Relaxed structures: I-42m Cu2ZnGeSe4(001) on I-42d SiO2(001)

4 cells of Cu2ZnGeSe4(001) on 5 of SiO2(001), with [010] along [120]; the film is strained by −1.8% and −1.8% in the plane and +2.2% along its normal. The learned potential PET-MAD placed the film on the substrate, for up to three pairs of terminations. DFT then relaxed up to 6 Å on each side of the interface, with the rest of the substrate held and the rest of the film rigid, and the same atoms of each slab alone.

The interface (32 Cu, 16 Ge, 100 O, 64 Se, 50 Si and 16 Zn atoms), relaxed in r2SCAN+rVV10:
278
Lattice="4.8856 9.7713 0 -9.7713 4.8856 0 0 0 53.76" pbc="T T F"
O -2.706 3.161 7.075
O -7.592 8.046 7.075
O -2.706 8.046 7.075
O 2.179 8.046 7.075
O -2.706 12.932 7.075
Si -7.086 4.274 7.962
Si -2.2 4.274 7.962
Si -7.086 9.159 7.962
Si -2.2 9.159 7.962
Si 2.685 9.16 7.962
O -5.567 4.529 8.377
O -0.682 4.529 8.377
O -5.567 9.415 8.377
O -0.682 9.415 8.377
O 4.204 9.415 8.377
O -7.985 5.303 8.821
O -3.099 5.303 8.821
O 1.787 5.303 8.821
O -3.099 10.188 8.821
O 1.787 10.188 8.821
Si -9.439 5.085 9.5
Si -4.553 5.085 9.5
Si 0.332 5.085 9.5
Si -4.553 9.971 9.5
Si 0.332 9.971 9.5
O -0.257 1.563 10.116
O -5.143 6.449 10.116
O -0.258 6.449 10.116
O -5.143 11.335 10.116
O -0.258 11.335 10.116
O -4.333 3.999 10.676
O 0.553 3.999 10.676
O -4.333 8.884 10.676
O 0.553 8.884 10.676
O -4.333 13.77 10.676
Si -4.828 2.606 11.309
Si 0.057 2.606 11.309
Si -4.828 7.492 11.309
Si 0.057 7.492 11.309
Si -4.828 12.377 11.309
O -3.687 1.95 12.24
O -1.257 2.931 12.176
O -8.572 6.836 12.24
O -3.687 6.836 12.24
O 1.199 6.835 12.24
O -6.142 7.817 12.176
O -1.257 7.817 12.176
O 3.629 7.817 12.176
O -3.687 11.721 12.24
O -1.257 12.702 12.176
Si -2.443 2.443 13.142
Si -7.329 7.329 13.142
Si -2.443 7.329 13.142
Si 2.443 7.329 13.142
Si -2.443 12.214 13.142
O -1.916 1.221 14.054
O -2.97 3.664 14.054
O -6.801 6.107 14.054
O -1.916 6.107 14.054
O 2.97 6.107 14.054
O -7.856 8.55 14.054
O -2.97 8.55 14.054
O 1.916 8.55 14.054
O -1.916 10.993 14.054
O -2.97 13.436 14.054
Si -7.329 4.886 14.967
Si -2.443 4.886 14.967
Si 2.443 4.886 14.967
Si -2.443 9.771 14.967
Si 2.443 9.771 14.967
O -6.107 4.359 15.879
O -1.221 4.359 15.879
O -8.55 5.413 15.879
O -3.664 5.413 15.879
O 1.221 5.413 15.879
O -6.107 9.244 15.879
O -1.221 9.244 15.879
O 3.664 9.244 15.879
O -3.664 10.299 15.879
O 1.221 10.299 15.879
Si 0 0 16.791
Si -4.886 4.886 16.791
Si 0 4.886 16.791
Si -4.886 9.771 16.791
Si 0 9.771 16.791
O -0.527 1.221 17.703
O -4.359 3.664 17.703
O 0.527 3.664 17.703
O -5.413 6.107 17.703
O -0.527 6.107 17.703
O -4.359 8.55 17.703
O 0.527 8.55 17.703
O -5.413 10.993 17.703
O -0.527 10.993 17.703
O -4.359 13.435 17.703
Si -4.886 2.443 18.616
Si 0 2.443 18.616
Si -4.886 7.329 18.616
Si 0 7.329 18.616
Si -4.886 12.214 18.616
O -8.511 6.763 19.445
O -1.259 7.975 19.369
O -3.627 1.892 19.464
O -6.112 7.838 19.547
O 3.63 7.822 19.497
O 1.175 6.832 19.611
O -3.684 6.899 19.572
O -3.679 11.783 19.584
O -1.18 12.613 19.644
O -1.173 2.829 19.652
Si -2.329 7.288 20.34
Si -7.38 7.352 20.419
Si -2.465 2.327 20.484
Si 2.503 7.203 20.466
Si -2.457 12.199 20.552
O -1.734 5.867 20.814
O 1.778 3.679 21.285
O -6.698 10.79 21.25
O -2.945 3.554 21.404
O -6.952 6.21 21.457
O -2.223 10.91 21.493
O 2.71 10.856 21.472
O -2.772 13.469 21.488
O -2.507 8.298 21.564
O 2.153 8.303 21.575
Si -2.473 4.985 21.95
Si 2.307 4.869 22.237
Si -7.322 4.974 22.412
O -3.797 5.771 22.427
Si 2.283 9.641 22.436
Si -2.635 9.657 22.407
O 1.095 5.607 22.946
O -4.136 9.586 22.989
O -1.407 4.868 23.14
O 0.849 9.778 23.174
O -8.663 5.249 23.331
O -6.068 4.831 23.398
O -6.568 9.167 23.453
O 3.414 9.554 23.599
O -0.498 7.398 23.673
O -1.682 9.684 23.714
O -4.52 12.432 23.684
Si -4.687 5.619 23.781
Si -0.235 5.78 23.836
Si -4.854 13.942 23.876
Si -5.106 8.807 24.001
Si -0.275 8.956 24.031
O -5.018 7.208 24.184
O -3.987 4.806 24.935
O -0.247 5.258 25.33
Cu -2.16 4.771 25.564
Cu -4.625 11.863 25.554
Se -4.313 9.722 26.071
Cu -6.947 6.977 26.167
Cu 0.377 9.39 26.185
Se -1.574 2.615 26.45
Se -0.257 11.537 26.43
Se 1.95 4.131 26.484
Se -5.037 13.99 26.467
Se -6.203 4.905 26.574
Se 1.173 7.359 26.645
Se -2.623 6.854 26.657
Zn 0.183 3.344 27.941
Ge -5.945 9.356 27.876
Ge -3.285 2.232 27.961
Ge -8.066 4.683 27.989
Zn -4.419 5.881 27.983
Zn 2.867 8.379 28.014
Ge -0.786 7.016 28.051
Zn -1.702 10.832 28.187
Se -6.282 11.283 29.351
Se -3.899 3.994 29.477
Se -0.245 5.214 29.508
Se -8.801 6.425 29.46
Se -5.162 7.711 29.458
Se -1.419 8.851 29.504
Se 2.181 10.196 29.465
Se -2.783 12.566 29.453
Cu -0.848 0.955 30.849
Cu -5.783 3.38 30.796
Cu 1.662 5.859 30.792
Cu -6.975 7.056 30.832
Cu -3.319 8.281 30.831
Cu -2.086 4.612 30.855
Cu 0.396 9.511 30.86
Cu -4.582 11.914 30.869
Se -1.433 2.793 32.216
Se -6.318 5.236 32.216
Se -2.718 6.438 32.213
Se 1.01 7.679 32.216
Se -7.603 8.881 32.213
Se -3.875 10.122 32.216
Se -0.275 11.324 32.213
Se -5.16 13.767 32.213
Zn -3.296 2.17 33.679
Ge 0.369 3.393 33.679
Zn -8.182 4.613 33.679
Ge -4.517 5.836 33.679
Zn -0.854 7.056 33.679
Ge 2.812 8.278 33.679
Zn -5.739 9.498 33.679
Ge -2.074 10.721 33.679
Se -3.917 4.035 35.142
Se -0.233 5.192 35.143
Se -8.802 6.478 35.142
Se -5.119 7.635 35.143
Se -1.474 8.92 35.142
Se 2.21 10.078 35.143
Se -6.359 11.363 35.142
Se -2.676 12.521 35.143
Cu -0.854 0.95 36.526
Cu -5.739 3.392 36.526
Cu -2.076 4.617 36.525
Cu 1.589 5.835 36.526
Cu -6.962 7.06 36.525
Cu -3.296 8.278 36.526
Cu 0.367 9.502 36.525
Cu -4.519 11.945 36.525
Se -1.496 2.774 37.906
Se -6.382 5.217 37.906
Se -2.654 6.457 37.909
Se 0.946 7.659 37.906
Se -7.54 8.9 37.909
Se -3.939 10.102 37.906
Se -0.211 11.343 37.909
Se -5.097 13.786 37.909
Ge -3.296 2.171 39.371
Zn 0.368 3.391 39.371
Ge -8.181 4.614 39.371
Zn -4.518 5.834 39.371
Ge -0.853 7.057 39.371
Zn 2.811 8.277 39.371
Ge -5.738 9.5 39.371
Zn -2.075 10.72 39.371
Se -3.897 3.971 40.835
Se -0.252 5.256 40.834
Se -8.783 6.414 40.835
Se -5.138 7.699 40.834
Se -1.455 8.857 40.835
Se 2.191 10.142 40.834
Se -6.34 11.3 40.835
Se -2.695 12.585 40.834
Cu -0.855 0.953 42.218
Cu -5.74 3.395 42.218
Cu -2.075 4.614 42.218
Cu 1.588 5.838 42.218
Cu -6.961 7.057 42.218
Cu -3.297 8.281 42.218
Cu 0.368 9.499 42.218
Cu -4.518 11.942 42.218
Se -1.439 2.779 43.595
Se -6.325 5.222 43.595
Se -2.709 6.453 43.592
Se 1.003 7.665 43.595
Se -7.594 8.896 43.592
Se -3.882 10.108 43.595
Se -0.266 11.339 43.592
Se -5.152 13.782 43.592
Zn -3.295 2.171 45.117
Ge 0.371 3.395 45.05
Zn -8.181 4.614 45.117
Ge -4.515 5.838 45.05
Zn -0.853 7.056 45.117
Ge 2.814 8.28 45.05
Zn -5.738 9.499 45.117
Ge -2.072 10.723 45.05
Se -3.681 4.155 46.544
Se -0.469 5.072 46.542
Se -8.566 6.598 46.544
Se -5.354 7.514 46.542
Se -1.238 9.04 46.544
Se 1.974 9.957 46.542
Se -6.124 11.483 46.544
Se -2.911 12.4 46.542
Cu -0.855 0.951 46.761
Cu -5.741 3.394 46.761
Cu 1.588 5.837 46.761
Cu -3.298 8.28 46.761

The strained slab of I-42m Cu2ZnGeSe4(001) alone (32 Cu, 16 Ge, 64 Se and 16 Zn atoms), relaxed in r2SCAN+rVV10:
128
Lattice="4.8856 9.7713 0 -9.7713 4.8856 0 0 0 33.6" pbc="T T F"
Cu -2.165 4.616 6.562
Cu -7.051 7.059 6.562
Cu 0.276 9.502 6.563
Cu -4.609 11.945 6.562
Se -1.541 2.507 6.774
Se 2.101 4.284 6.774
Se -6.427 4.95 6.774
Se -2.784 6.726 6.773
Se 0.9 7.393 6.774
Se 4.543 9.17 6.774
Se -3.985 9.837 6.774
Se -0.342 11.612 6.774
Zn 0.281 3.394 8.212
Zn -4.604 5.837 8.212
Zn 2.723 8.28 8.212
Zn -2.163 10.723 8.212
Ge -3.384 2.172 8.288
Ge -8.27 4.615 8.288
Ge -0.942 7.057 8.288
Ge -5.827 9.501 8.288
Se -3.97 3.993 9.738
Se -0.352 5.237 9.739
Se -8.855 6.436 9.738
Se -5.237 7.68 9.739
Se -1.527 8.879 9.738
Se 2.091 10.123 9.739
Se -6.413 11.322 9.738
Se -2.795 12.566 9.739
Cu -0.938 0.949 11.099
Cu -5.823 3.391 11.099
Cu -2.159 4.611 11.13
Cu 1.505 5.834 11.099
Cu -7.045 7.054 11.13
Cu -3.381 8.277 11.099
Cu 0.284 9.496 11.13
Cu -4.602 11.939 11.13
Se -1.52 2.788 12.498
Se -6.405 5.231 12.498
Se -2.805 6.433 12.495
Se 0.923 7.674 12.498
Se -7.69 8.876 12.495
Se -3.962 10.117 12.498
Se -0.362 11.319 12.495
Se -5.248 13.761 12.495
Zn -3.384 2.165 13.96
Ge 0.282 3.388 13.96
Zn -8.269 4.608 13.96
Ge -4.604 5.83 13.96
Zn -0.941 7.05 13.96
Ge 2.724 8.273 13.96
Zn -5.827 9.493 13.96
Ge -2.161 10.716 13.96
Se -4.004 4.03 15.423
Se -0.32 5.187 15.424
Se -8.889 6.472 15.423
Se -5.206 7.63 15.424
Se -1.561 8.915 15.423
Se 2.123 10.073 15.424
Se -6.446 11.358 15.423
Se -2.763 12.516 15.424
Cu -0.941 0.944 16.807
Cu -5.826 3.387 16.807
Cu -2.163 4.612 16.807
Cu 1.502 5.83 16.807
Cu -7.049 7.054 16.807
Cu -3.383 8.273 16.807
Cu 0.28 9.497 16.807
Cu -4.606 11.94 16.807
Se -1.583 2.769 18.188
Se -6.469 5.212 18.188
Se -2.741 6.452 18.19
Se 0.859 7.654 18.188
Se -7.627 8.895 18.19
Se -4.026 10.097 18.188
Se -0.298 11.338 18.19
Se -5.184 13.781 18.19
Ge -3.383 2.166 19.653
Zn 0.281 3.386 19.653
Ge -8.268 4.609 19.653
Zn -4.605 5.829 19.653
Ge -0.94 7.052 19.653
Zn 2.723 8.272 19.653
Ge -5.825 9.495 19.653
Zn -2.162 10.715 19.653
Se -3.984 3.966 21.117
Se -0.339 5.251 21.116
Se -8.87 6.409 21.117
Se -5.225 7.694 21.116
Se -1.542 8.851 21.117
Se 2.104 10.137 21.116
Se -6.427 11.294 21.117
Se -2.782 12.579 21.116
Cu -0.942 0.947 22.499
Cu -5.827 3.39 22.499
Cu -2.162 4.609 22.5
Cu 1.501 5.833 22.499
Cu -7.048 7.051 22.5
Cu -3.384 8.276 22.499
Cu 0.281 9.494 22.5
Cu -4.605 11.937 22.5
Se -1.526 2.774 23.876
Se -6.412 5.217 23.876
Se -2.796 6.448 23.874
Se 0.916 7.66 23.876
Se -7.681 8.891 23.874
Se -3.969 10.103 23.876
Se -0.353 11.334 23.874
Se -5.239 13.777 23.874
Ge 0.284 3.39 25.332
Ge -4.602 5.832 25.332
Ge 2.727 8.275 25.332
Ge -2.159 10.718 25.332
Zn -3.382 2.166 25.398
Zn -8.268 4.608 25.398
Zn -0.94 7.051 25.398
Zn -5.825 9.494 25.398
Se -3.768 4.15 26.826
Se -0.556 5.066 26.824
Se -8.654 6.593 26.826
Se -5.441 7.509 26.824
Se -1.325 9.035 26.826
Se 1.887 9.952 26.824
Se -6.211 11.478 26.826
Se -2.998 12.395 26.824
Cu -0.942 0.946 27.042
Cu -5.828 3.389 27.042
Cu 1.501 5.832 27.042
Cu -3.385 8.275 27.042
